Relaxed structures from a DFT study of the Σ67 (337)[1-10] symmetric tilt grain boundary in rock-salt TiN

They can include metastable forms and reference structures, such as a clean host or a free molecule. Learned potentials proposed many of the starting structures, and made any amorphous part.

One form of the boundary (46 N and 46 Ti atoms), relaxed in r2SCAN:
92
Lattice="2.9926 0 0 1.4963 12.2478 0 0 0 24.8969" pbc="T T T"
Ti 2.993 9.694 0.091
N 2.993 6.026 0.458
Ti 2.993 2.379 0.742
N 1.496 10.957 0.928
Ti 1.496 7.286 1.228
N 1.496 3.628 1.538
Ti 2.993 12.226 1.73
N 2.993 8.574 1.948
Ti 2.993 4.922 2.273
N 2.993 1.261 2.518
Ti 1.496 9.843 2.701
N 1.496 6.197 3.046
Ti 1.496 2.533 3.359
N 2.993 11.111 3.512
Ti 2.993 7.509 3.852
N 2.993 3.802 4.14
Ti 2.993 0.141 4.29
N 1.496 8.744 4.517
Ti 1.496 5.107 4.901
N 1.496 1.445 5.108
Ti 2.993 10 5.246
N 2.993 6.308 5.51
Ti 2.993 2.687 6.035
N 1.496 11.208 6.115
Ti 1.496 0.268 6.7
N 1.496 3.969 6.662
Ti 2.993 7.541 7.033
N 2.993 1.27 7.913
Ti 2.993 4.869 7.936
N 1.496 6.507 7.875
Ti 1.496 10.122 7.962
N 2.993 8.902 8.789
Ti 1.496 0.339 9.183
N 1.496 4.035 9.264
Ti 1.496 7.648 9.565
N 1.496 11.271 9.78
Ti 2.993 2.77 9.913
N 2.993 6.421 10.389
Ti 2.993 10.031 10.555
N 1.496 1.489 10.793
Ti 1.496 5.142 11.039
N 1.496 8.771 11.391
Ti 2.993 0.171 11.619
N 2.993 3.845 11.789
Ti 2.993 7.499 12.191
N 2.993 11.143 12.393
Ti 1.496 2.554 12.539
N 1.496 6.222 12.906
Ti 1.496 9.869 13.19
N 2.993 1.291 13.377
Ti 2.993 4.962 13.676
N 2.993 8.619 13.986
Ti 1.496 0.021 14.179
N 1.496 3.673 14.397
Ti 1.496 7.326 14.722
N 1.496 10.987 14.966
Ti 2.993 2.405 15.149
N 2.993 6.051 15.494
Ti 2.993 9.715 15.808
N 1.496 1.137 15.96
Ti 1.496 4.739 16.3
N 1.496 8.446 16.589
Ti 1.496 12.107 16.739
N 2.993 3.504 16.966
Ti 2.993 7.141 17.349
N 2.993 10.802 17.556
Ti 1.496 2.247 17.695
N 1.496 5.939 17.958
Ti 1.496 9.56 18.483
N 2.993 1.04 18.563
N 2.993 8.278 19.111
Ti 2.993 11.979 19.149
Ti 1.496 4.707 19.481
N 2.993 5.741 20.324
Ti 2.993 2.125 20.411
Ti 1.496 7.379 20.385
N 1.496 10.978 20.361
N 1.496 3.346 21.238
Ti 2.993 11.908 21.632
N 2.993 8.213 21.713
Ti 2.993 4.599 22.013
N 2.993 0.977 22.229
Ti 1.496 9.478 22.361
N 1.496 5.826 22.838
Ti 1.496 2.216 23.003
N 2.993 10.759 23.241
Ti 2.993 7.106 23.488
N 2.993 3.477 23.839
Ti 1.496 12.076 24.067
N 1.496 8.403 24.237
Ti 1.496 4.749 24.639
N 1.496 1.105 24.841

One form of the boundary (46 N and 46 Ti atoms), relaxed in r2SCAN:
92
Lattice="2.9926 0 0 1.4963 12.2478 0 0 0 24.9515" pbc="T T T"
Ti 2.244 1.106 0.121
N 3.741 9.69 0.466
Ti 0.748 6.037 0.669
N 0.748 2.396 0.876
Ti 2.244 10.982 1.184
N 2.244 7.327 1.47
Ti 2.244 3.645 1.689
N 2.244 0.014 1.948
Ti 3.741 8.606 2.312
N 0.748 4.929 2.466
Ti 0.748 1.321 2.701
N 2.244 9.865 3.066
Ti 2.244 6.209 3.248
N 2.244 2.548 3.478
Ti 3.741 11.131 3.805
N 3.741 7.531 4.061
Ti 0.748 3.822 4.226
N 0.748 0.195 4.48
Ti 2.244 8.784 5.009
N 2.244 5.042 5.085
Ti 2.244 1.279 5.265
Ti 3.741 6.362 5.644
N 3.741 10.092 5.599
N 2.244 7.403 6.826
N 2.244 0.314 6.906
Ti 2.244 11.089 6.894
Ti 2.244 4.049 6.979
N 0.748 2.86 7.781
Ti 3.741 6.534 8.136
N 3.741 10.213 8.231
Ti 2.244 1.557 8.455
N 2.244 5.22 8.745
Ti 2.244 8.976 8.935
N 0.748 0.361 9.337
Ti 0.748 3.991 9.561
N 3.741 7.674 9.759
Ti 3.741 11.338 9.995
N 2.244 2.708 10.338
Ti 2.244 6.365 10.578
N 2.244 10.03 10.754
Ti 0.748 1.451 11.124
N 0.748 5.095 11.38
Ti 3.741 8.736 11.522
N 2.244 0.17 11.851
Ti 2.244 3.808 12.157
N 2.244 7.482 12.364
Ti 2.244 11.142 12.597
N 0.748 2.558 12.942
Ti 3.741 6.21 13.145
N 3.741 9.851 13.352
Ti 2.244 1.266 13.66
N 2.244 4.921 13.946
Ti 2.244 8.602 14.165
N 2.244 12.233 14.424
Ti 0.748 3.642 14.787
N 3.741 7.319 14.942
Ti 3.741 10.926 15.176
N 2.244 2.383 15.542
Ti 2.244 6.039 15.724
N 2.244 9.7 15.954
Ti 0.748 1.117 16.281
N 0.748 4.717 16.536
Ti 3.741 8.426 16.702
N 3.741 12.053 16.956
Ti 2.244 3.463 17.485
N 2.244 7.206 17.56
Ti 2.244 10.968 17.741
N 0.748 2.156 18.075
Ti 0.748 5.886 18.12
N 2.244 4.844 19.302
Ti 2.244 1.159 19.369
N 2.244 11.933 19.382
Ti 2.244 8.198 19.455
N 3.741 9.388 20.257
Ti 0.748 5.714 20.612
N 0.748 2.035 20.707
Ti 2.244 10.69 20.931
N 2.244 7.028 21.221
Ti 2.244 3.272 21.411
N 3.741 11.887 21.813
Ti 3.741 8.256 22.037
N 0.748 4.574 22.235
Ti 0.748 0.91 22.471
N 2.244 9.54 22.814
Ti 2.244 5.882 23.054
N 2.244 2.218 23.23
Ti 3.741 10.796 23.6
N 3.741 7.153 23.856
Ti 0.748 3.511 23.998
N 2.244 12.078 24.326
Ti 2.244 8.44 24.633
N 2.244 4.766 24.84

One form of the boundary (92 N and 92 Ti atoms), relaxed in r2SCAN:
184
Lattice="5.9852 0 0 1.4963 12.2478 0 0 0 24.9201" pbc="T T T"
N 2.993 7.179 0.18
N 5.985 7.179 0.18
Ti 2.993 3.507 0.38
Ti 5.985 3.507 0.38
N 1.497 12.11 0.63
N 4.489 12.11 0.63
Ti 1.497 8.474 0.953
Ti 4.49 8.474 0.953
N 1.497 4.796 1.165
N 4.489 4.796 1.165
Ti 1.496 1.136 1.4
Ti 4.489 1.136 1.4
N 2.993 9.733 1.714
N 5.986 9.733 1.714
Ti 2.993 6.053 1.984
Ti 5.986 6.053 1.984
N 2.993 2.407 2.166
N 5.986 2.407 2.166
Ti 1.496 11.023 2.445
Ti 4.489 11.023 2.444
N 1.497 7.362 2.74
N 4.489 7.362 2.74
Ti 1.496 3.65 2.951
Ti 4.489 3.65 2.951
N 1.496 0.033 3.229
N 4.489 0.033 3.229
Ti 2.993 8.618 3.641
Ti 5.985 8.618 3.641
N 2.993 4.93 3.732
N 5.986 4.93 3.732
Ti 2.993 1.307 4.014
Ti 5.985 1.307 4.014
N 1.497 9.945 4.258
N 4.489 9.945 4.258
Ti 1.497 6.228 4.49
Ti 4.49 6.228 4.49
N 1.496 2.558 4.85
N 4.489 2.558 4.85
N 2.993 7.444 5.234
N 5.986 7.444 5.234
Ti 2.993 11.093 5.198
Ti 5.985 11.093 5.198
Ti 2.993 3.877 5.473
Ti 5.986 3.876 5.473
N 2.993 0.22 5.645
N 5.985 0.22 5.645
N 1.497 5.052 6.473
N 4.49 5.051 6.473
Ti 1.496 1.324 6.744
Ti 4.489 1.324 6.744
Ti 2.993 6.472 6.865
Ti 5.986 6.472 6.865
N 2.993 10.24 6.989
N 5.985 10.24 6.989
Ti 1.496 9.168 7.717
Ti 4.489 9.168 7.717
N 2.993 0.519 8.052
N 5.985 0.519 8.052
Ti 2.992 4.051 8.256
Ti 5.984 4.051 8.256
N 2.993 7.758 8.44
N 5.986 7.758 8.44
Ti 2.993 11.494 8.688
Ti 5.985 11.494 8.688
N 1.496 2.888 8.929
N 4.488 2.888 8.928
Ti 1.497 6.563 9.378
Ti 4.489 6.563 9.378
N 1.496 10.18 9.458
N 4.489 10.18 9.458
Ti 2.992 1.648 9.716
Ti 5.985 1.648 9.716
N 2.992 5.236 10.001
N 5.985 5.236 10.001
Ti 2.992 8.895 10.226
Ti 5.985 8.895 10.226
N 1.496 0.327 10.504
N 4.489 0.327 10.504
Ti 1.496 4.002 10.802
Ti 4.489 4.002 10.802
N 1.496 7.635 11.071
N 4.489 7.635 11.071
Ti 1.496 11.289 11.292
Ti 4.488 11.289 11.292
N 2.992 2.711 11.586
N 5.985 2.711 11.586
Ti 2.993 6.316 11.827
Ti 5.985 6.316 11.827
N 2.992 10.009 12.051
N 5.985 10.009 12.051
Ti 1.496 1.408 12.327
Ti 4.489 1.408 12.327
N 1.496 5.068 12.641
N 4.489 5.068 12.641
Ti 1.496 8.74 12.84
Ti 4.489 8.74 12.84
N 2.992 0.138 13.09
N 5.985 0.138 13.09
Ti 2.992 3.774 13.413
Ti 5.985 3.774 13.413
N 2.992 7.452 13.625
N 5.985 7.452 13.625
Ti 2.992 11.112 13.86
Ti 5.985 11.112 13.86
N 1.496 2.515 14.174
N 4.489 2.515 14.174
Ti 1.496 6.195 14.444
Ti 4.489 6.195 14.444
N 1.496 9.841 14.626
N 4.488 9.841 14.626
Ti 2.993 1.225 14.905
Ti 5.985 1.225 14.905
N 2.992 4.886 15.2
N 5.985 4.886 15.2
Ti 2.993 8.597 15.411
Ti 5.985 8.597 15.411
N 2.992 12.215 15.689
N 5.985 12.215 15.689
Ti 1.496 3.629 16.101
Ti 4.489 3.629 16.101
N 1.496 7.318 16.192
N 4.488 7.318 16.192
Ti 1.496 10.94 16.475
Ti 4.489 10.94 16.475
N 2.992 2.302 16.718
N 5.985 2.302 16.718
Ti 2.992 6.02 16.95
Ti 5.985 6.02 16.95
N 2.992 9.69 17.31
N 5.985 9.69 17.31
Ti 1.496 1.155 17.658
Ti 4.489 1.155 17.658
N 1.496 4.804 17.695
N 4.488 4.804 17.695
Ti 1.496 8.371 17.933
Ti 4.489 8.371 17.933
N 1.496 12.028 18.105
N 4.489 12.028 18.105
N 2.992 7.196 18.933
N 5.984 7.196 18.933
Ti 2.993 10.924 19.204
Ti 5.985 10.924 19.204
Ti 1.496 5.775 19.325
Ti 4.488 5.775 19.325
N 1.496 2.008 19.449
N 4.489 2.008 19.449
Ti 2.993 3.08 20.178
Ti 5.985 3.08 20.178
N 1.496 11.729 20.512
N 4.489 11.729 20.512
Ti 1.497 8.197 20.716
Ti 4.49 8.197 20.716
N 1.496 4.49 20.9
N 4.488 4.49 20.9
Ti 1.496 0.754 21.148
Ti 4.489 0.754 21.148
N 2.993 9.36 21.389
N 5.986 9.36 21.389
Ti 2.992 5.685 21.838
Ti 5.985 5.685 21.838
N 2.993 2.068 21.918
N 5.985 2.068 21.918
Ti 1.497 10.6 22.176
Ti 4.489 10.6 22.176
N 1.497 7.012 22.461
N 4.489 7.012 22.461
Ti 1.496 3.353 22.686
Ti 4.489 3.353 22.686
N 2.993 11.921 22.965
N 5.985 11.921 22.965
Ti 2.993 8.245 23.262
Ti 5.986 8.245 23.262
N 2.993 4.613 23.531
N 5.985 4.613 23.531
Ti 2.993 0.958 23.752
Ti 5.986 0.958 23.752
N 1.497 9.537 24.046
N 4.489 9.537 24.046
Ti 1.496 5.932 24.287
Ti 4.489 5.932 24.287
N 1.496 2.239 24.511
N 4.489 2.239 24.511
Ti 2.993 10.839 24.787
Ti 5.985 10.839 24.787

One form of the boundary (46 N and 46 Ti atoms), relaxed in r2SCAN:
92
Lattice="2.9926 0 0 1.4963 12.2478 0 0 0 24.8277" pbc="T T T"
N 3.741 8.564 0.11
Ti 0.748 4.896 0.442
N 0.748 1.235 0.67
Ti 2.244 9.809 0.897
N 2.244 6.187 1.178
Ti 2.244 2.494 1.476
N 3.741 11.104 1.669
Ti 3.741 7.454 1.92
N 0.748 3.798 2.253
Ti 0.748 0.13 2.46
N 2.244 8.734 2.712
Ti 2.244 5.143 2.979
N 2.244 1.418 3.278
Ti 3.741 10.016 3.514
N 3.741 6.364 3.774
Ti 0.748 2.807 3.998
N 2.244 11.247 4.247
Ti 2.244 7.629 4.61
N 2.244 4.003 4.758
Ti 2.244 0.253 4.905
N 3.741 8.883 5.411
Ti 0.748 5.089 5.745
Ti 2.244 10.116 6.054
N 2.244 6.489 6.201
N 2.244 1.473 6.463
Ti 0.748 0.413 7.331
N 0.748 4.045 7.431
Ti 3.741 7.48 7.422
N 3.741 11.134 7.673
Ti 2.244 2.808 7.974
N 2.244 6.458 8.597
Ti 2.244 10.046 8.783
N 0.748 1.528 8.947
Ti 0.748 5.158 9.149
N 3.741 8.775 9.419
Ti 2.244 0.181 9.736
N 2.244 3.884 9.935
Ti 2.244 7.557 10.223
N 2.244 11.162 10.508
Ti 0.748 2.605 10.683
N 3.741 6.258 11.027
Ti 3.741 9.903 11.295
N 2.244 1.316 11.507
Ti 2.244 4.976 11.81
N 2.244 8.631 12.078
Ti 0.748 0.02 12.269
N 0.748 3.684 12.523
Ti 3.741 7.352 12.856
N 3.741 11.013 13.084
Ti 2.244 2.439 13.311
N 2.244 6.06 13.591
Ti 2.244 9.754 13.889
N 0.748 1.144 14.082
Ti 0.748 4.794 14.334
N 3.741 8.45 14.667
Ti 3.741 12.117 14.874
N 2.244 3.514 15.126
Ti 2.244 7.105 15.393
N 2.244 10.83 15.692
Ti 0.748 2.231 15.928
N 0.748 5.884 16.188
Ti 3.741 9.44 16.411
N 2.244 1.001 16.661
Ti 2.244 4.619 17.024
N 2.244 8.244 17.172
Ti 2.244 11.995 17.319
N 0.748 3.365 17.825
Ti 3.741 7.159 18.159
Ti 2.244 2.132 18.468
N 2.244 5.759 18.615
N 2.244 10.775 18.877
Ti 3.741 11.834 19.744
Ti 0.748 4.768 19.836
N 3.741 8.203 19.845
N 0.748 1.114 20.086
Ti 2.244 9.44 20.388
N 2.244 5.79 21.011
Ti 2.244 2.202 21.197
N 3.741 10.72 21.361
Ti 3.741 7.09 21.563
N 0.748 3.473 21.833
Ti 2.244 12.067 22.15
N 2.244 8.364 22.349
Ti 2.244 4.69 22.637
N 2.244 1.086 22.922
Ti 3.741 9.642 23.096
N 0.748 5.989 23.441
Ti 0.748 2.345 23.709
N 2.244 10.931 23.921
Ti 2.244 7.272 24.224
N 2.244 3.616 24.491
Ti 3.741 12.228 24.683

One form of the boundary (46 N and 46 Ti atoms), relaxed in r2SCAN:
92
Lattice="2.9926 0 0 1.4963 12.2478 0 0 0 24.9187" pbc="T T T"
N 0.748 1.056 0.175
Ti 2.244 9.631 0.376
N 2.244 5.986 0.626
Ti 2.244 2.35 0.948
N 3.741 10.92 1.159
Ti 3.741 7.26 1.395
N 0.748 3.609 1.71
Ti 2.244 12.177 1.979
N 2.244 8.531 2.161
Ti 2.244 4.899 2.439
N 2.244 1.238 2.735
Ti 3.741 9.775 2.946
N 3.741 6.158 3.224
Ti 0.748 2.495 3.636
N 2.244 11.054 3.727
Ti 2.244 7.432 4.01
N 2.244 3.822 4.254
Ti 2.244 0.105 4.485
N 3.741 8.682 4.845
N 0.748 1.32 5.229
Ti 0.748 4.97 5.193
Ti 2.244 10.001 5.468
N 2.244 6.344 5.64
N 3.741 11.176 6.468
Ti 3.741 7.448 6.74
Ti 0.748 0.349 6.86
N 0.748 4.116 6.984
Ti 2.244 3.043 7.711
N 2.244 6.642 8.047
Ti 2.244 10.173 8.252
N 0.748 1.634 8.435
Ti 0.748 5.369 8.683
N 3.741 9.011 8.922
Ti 2.244 0.438 9.372
N 2.244 4.055 9.452
Ti 2.244 7.772 9.712
N 2.244 11.359 9.995
Ti 0.748 2.77 10.22
N 3.741 6.45 10.499
Ti 3.741 10.125 10.797
N 2.244 1.51 11.065
Ti 2.244 5.166 11.288
N 2.244 8.834 11.58
Ti 0.748 0.191 11.821
N 0.748 3.884 12.045
Ti 3.741 7.532 12.322
N 3.741 11.192 12.635
Ti 2.244 2.616 12.835
N 2.244 6.261 13.085
Ti 2.244 9.897 13.407
N 0.748 1.327 13.619
Ti 0.748 4.988 13.854
N 3.741 8.639 14.169
Ti 2.244 0.071 14.438
N 2.244 3.717 14.62
Ti 2.244 7.348 14.899
N 2.244 11.01 15.194
Ti 0.748 2.473 15.406
N 0.748 6.09 15.683
Ti 3.741 9.753 16.095
N 2.244 1.193 16.186
Ti 2.244 4.816 16.469
N 2.244 8.426 16.713
Ti 2.244 12.143 16.944
N 0.748 3.566 17.305
Ti 3.741 7.278 17.652
N 3.741 10.928 17.689
Ti 2.244 2.247 17.927
N 2.244 5.904 18.1
N 0.748 1.072 18.928
Ti 0.748 4.8 19.2
Ti 3.741 11.899 19.319
N 3.741 8.131 19.443
Ti 2.244 9.205 20.171
N 2.244 5.605 20.506
Ti 2.244 2.075 20.712
N 3.741 10.614 20.894
Ti 3.741 6.878 21.143
N 0.748 3.237 21.382
Ti 2.244 11.809 21.832
N 2.244 8.193 21.911
Ti 2.244 4.476 22.171
N 2.244 0.889 22.454
Ti 3.741 9.478 22.68
N 0.748 5.798 22.959
Ti 0.748 2.122 23.256
N 2.244 10.737 23.525
Ti 2.244 7.082 23.747
N 2.244 3.413 24.04
Ti 3.741 12.056 24.28
N 3.741 8.364 24.505
Ti 0.748 4.716 24.781

One form of the boundary (46 N and 46 Ti atoms), relaxed in r2SCAN:
92
Lattice="2.9926 0 0 1.4963 12.2478 0 0 0 25.2634" pbc="T T T"
Ti 2.244 10.854 0.116
N 2.244 7.196 0.388
Ti 2.244 3.52 0.662
N 3.741 12.133 0.892
Ti 3.741 8.46 1.218
N 0.748 4.797 1.414
Ti 0.748 1.194 1.65
N 2.244 9.741 1.976
Ti 2.244 6.075 2.157
N 2.244 2.433 2.448
Ti 3.741 10.995 2.788
N 3.741 7.396 2.971
Ti 0.748 3.724 3.203
N 0.748 0.079 3.402
N 2.244 4.94 4.044
Ti 2.244 8.753 3.967
Ti 2.244 1.177 4.184
N 3.741 9.864 4.397
Ti 3.741 6.271 4.569
N 2.244 7.311 5.693
N 2.244 0.555 5.979
Ti 2.244 4.164 6.051
Ti 2.244 11.629 6.675
N 0.748 3.038 6.875
Ti 3.741 6.677 7.113
N 3.741 10.358 7.366
Ti 2.244 1.796 7.563
N 2.244 5.379 7.791
Ti 2.244 9.166 8.134
N 0.748 0.462 8.365
Ti 0.748 4.165 8.644
N 3.741 7.796 8.809
Ti 3.741 11.454 9.193
N 2.244 2.862 9.418
Ti 2.244 6.517 9.619
N 2.244 10.15 9.907
Ti 0.748 1.568 10.183
N 0.748 5.244 10.45
Ti 3.741 8.846 10.646
N 2.244 0.307 10.97
Ti 2.244 3.944 11.237
N 2.244 7.604 11.459
Ti 2.244 11.26 11.707
N 0.748 2.675 12.005
Ti 3.741 6.331 12.225
N 3.741 9.972 12.462
Ti 2.244 1.393 12.748
N 2.244 5.052 13.02
Ti 2.244 8.727 13.294
N 0.748 0.115 13.523
Ti 0.748 3.787 13.849
N 3.741 7.451 14.045
Ti 3.741 11.054 14.281
N 2.244 2.506 14.608
Ti 2.244 6.173 14.789
N 2.244 9.814 15.08
Ti 0.748 1.253 15.42
N 0.748 4.852 15.603
Ti 3.741 8.524 15.835
N 3.741 12.169 16.034
Ti 2.244 3.495 16.599
N 2.244 7.307 16.676
Ti 2.244 11.071 16.816
N 0.748 2.384 17.029
Ti 0.748 5.977 17.201
N 2.244 4.937 18.325
N 2.244 11.693 18.611
Ti 2.244 8.084 18.683
Ti 2.244 0.619 19.306
N 3.741 9.21 19.507
Ti 0.748 5.57 19.745
N 0.748 1.89 19.997
Ti 2.244 10.451 20.195
N 2.244 6.869 20.423
Ti 2.244 3.082 20.766
N 3.741 11.785 20.996
Ti 3.741 8.082 21.276
N 0.748 4.452 21.441
Ti 0.748 0.793 21.825
N 2.244 9.386 22.05
Ti 2.244 5.731 22.251
N 2.244 2.098 22.539
Ti 3.741 10.68 22.814
N 3.741 7.004 23.082
Ti 0.748 3.402 23.277
N 2.244 11.941 23.602
Ti 2.244 8.304 23.869
N 2.244 4.644 24.091
Ti 2.244 0.988 24.339
N 3.741 9.572 24.637
Ti 0.748 5.917 24.857
N 0.748 2.276 25.093

The cleaved cell (46 N and 46 Ti atoms, net moment 1.9 μB), relaxed in r2SCAN:
92
Lattice="2.9926 0 0 1.4963 12.2478 0 0 0 37.9187" pbc="T T F"
N 0.749 4.059 6.65
Ti 3.741 7.892 6.854
Ti 2.245 3.046 7.29
N 2.245 6.682 7.444
Ti 2.245 10.268 7.872
N 0.749 1.63 7.984
Ti 0.749 5.357 8.079
N 3.741 9.028 8.516
Ti 2.245 0.497 8.768
N 2.245 4.071 8.992
Ti 2.245 7.754 9.315
N 2.245 11.371 9.526
Ti 0.749 2.774 9.838
N 3.741 6.44 10.039
Ti 3.741 10.093 10.325
N 2.245 1.486 10.557
Ti 2.245 5.169 10.813
N 2.245 8.827 11.137
Ti 0.749 0.205 11.314
N 0.749 3.897 11.585
Ti 3.741 7.536 11.894
N 3.741 11.191 12.152
Ti 2.245 2.603 12.349
N 2.245 6.256 12.621
Ti 2.245 9.903 12.952
N 0.749 1.327 13.144
Ti 0.749 4.982 13.381
N 3.741 8.642 13.711
Ti 2.245 0.073 13.961
N 2.245 3.71 14.152
Ti 2.245 7.344 14.444
N 2.245 11.01 14.718
Ti 0.749 2.468 14.94
N 0.749 6.083 15.22
Ti 3.741 9.737 15.607
N 2.245 1.191 15.712
Ti 2.245 4.817 16.014
N 2.245 8.426 16.258
Ti 2.245 12.138 16.456
N 0.749 3.559 16.831
Ti 3.741 7.277 17.185
N 3.741 10.929 17.213
Ti 2.245 2.242 17.461
N 2.245 5.901 17.634
N 0.749 1.059 18.454
Ti 0.749 4.787 18.732
Ti 3.741 11.885 18.842
N 3.741 8.118 18.986
Ti 2.245 9.191 19.706
N 2.245 5.599 20.039
Ti 2.245 2.07 20.232
N 3.741 10.602 20.423
Ti 3.741 6.867 20.68
N 0.749 3.232 20.906
N 2.245 8.182 21.45
Ti 2.245 11.799 21.358
Ti 2.245 4.468 21.703
N 2.245 0.875 21.982
Ti 3.741 9.467 22.217
N 0.749 5.791 22.493
Ti 0.749 2.113 22.768
N 2.245 10.728 23.052
Ti 2.245 7.083 23.295
N 2.245 3.407 23.563
Ti 3.741 12.042 23.808
N 3.741 8.348 24.057
Ti 0.749 4.718 24.307
N 0.749 1.049 24.61
Ti 2.245 9.621 24.821
N 2.245 5.984 25.079
Ti 2.245 2.345 25.392
N 3.741 10.914 25.587
Ti 3.741 7.255 25.89
N 0.749 3.598 26.144
Ti 2.245 12.172 26.423
N 2.245 8.519 26.66
Ti 2.245 4.855 26.843
N 2.245 1.25 27.168
Ti 3.741 9.793 27.356
N 3.741 6.166 27.706
Ti 0.749 2.477 28.092
N 2.245 11.053 28.174
Ti 2.245 7.47 28.646
N 2.245 3.775 28.666
Ti 2.245 0.124 28.891
N 3.741 8.75 29.254
Ti 0.749 5.147 29.389
N 0.749 1.289 29.722
Ti 2.245 10.054 29.87
N 2.245 6.157 30.052
N 3.741 11.262 30.794
Ti 0.749 0.237 31.269

The cleaved cell (46 N and 46 Ti atoms, net moment 0.9 μB), relaxed in r2SCAN:
92
Lattice="2.9926 0 0 1.4963 12.2478 0 0 0 37.9187" pbc="T T F"
N 0.749 4.013 6.635
Ti 2.245 3.041 7.294
N 2.245 6.563 7.619
Ti 2.245 10.228 7.948
N 0.749 1.614 8.013
Ti 0.749 5.434 7.962
N 3.741 9.051 8.519
Ti 2.245 0.497 8.784
N 2.245 4.05 8.993
Ti 2.245 7.687 9.151
N 2.245 11.368 9.542
Ti 0.749 2.774 9.856
N 3.741 6.44 10.012
Ti 3.741 10.104 10.4
N 2.245 1.486 10.566
Ti 2.245 5.183 10.774
N 2.245 8.82 11.109
Ti 0.749 0.202 11.316
N 0.749 3.903 11.576
Ti 3.741 7.568 11.864
N 3.741 11.202 12.181
Ti 2.245 2.604 12.357
N 2.245 6.27 12.599
Ti 2.245 9.901 12.95
N 0.749 1.337 13.152
Ti 0.749 4.987 13.352
N 3.741 8.648 13.71
Ti 2.245 0.073 13.967
N 2.245 3.723 14.147
Ti 2.245 7.355 14.427
N 2.245 11.019 14.733
Ti 0.749 2.484 14.942
N 0.749 6.092 15.198
Ti 3.741 9.762 15.623
N 2.245 1.202 15.711
Ti 2.245 4.831 15.998
N 2.245 8.435 16.248
Ti 2.245 12.158 16.487
N 0.749 3.574 16.825
Ti 3.741 7.289 17.182
N 3.741 10.94 17.22
Ti 2.245 2.252 17.458
N 2.245 5.918 17.62
N 0.749 1.079 18.458
Ti 0.749 4.801 18.704
Ti 3.741 11.9 18.857
N 3.741 8.13 18.98
Ti 2.245 9.189 19.717
N 2.245 5.591 20.025
Ti 2.245 2.063 20.234
N 3.741 10.604 20.425
Ti 3.741 6.856 20.676
N 0.749 3.219 20.914
N 2.245 8.183 21.443
Ti 2.245 11.79 21.38
Ti 2.245 4.465 21.693
N 2.245 0.874 21.982
Ti 3.741 9.459 22.229
N 0.749 5.786 22.478
Ti 0.749 2.107 22.777
N 2.245 10.725 23.071
Ti 2.245 7.078 23.265
N 2.245 3.4 23.56
Ti 3.741 12.052 23.819
N 3.741 8.349 24.062
Ti 0.749 4.714 24.287
N 0.749 1.045 24.626
Ti 2.245 9.641 24.823
N 2.245 5.983 25.055
Ti 2.245 2.339 25.398
N 3.741 10.913 25.625
Ti 3.741 7.235 25.866
N 0.749 3.599 26.14
Ti 2.245 12.179 26.44
N 2.245 8.542 26.615
Ti 2.245 4.865 26.824
N 2.245 1.263 27.184
Ti 3.741 9.776 27.45
N 3.741 6.154 27.658
Ti 0.749 2.504 28.105
N 2.245 11.058 28.207
Ti 2.245 7.474 28.423
N 2.245 3.828 28.705
Ti 2.245 0.14 28.906
Ti 0.749 5.114 29.333
N 3.741 8.706 29.276
N 0.749 1.332 29.73
Ti 2.245 10.093 29.972
N 2.245 6.281 30.288
Ti 3.741 7.473 30.832
N 3.741 11.302 30.822
Ti 0.749 0.298 31.284
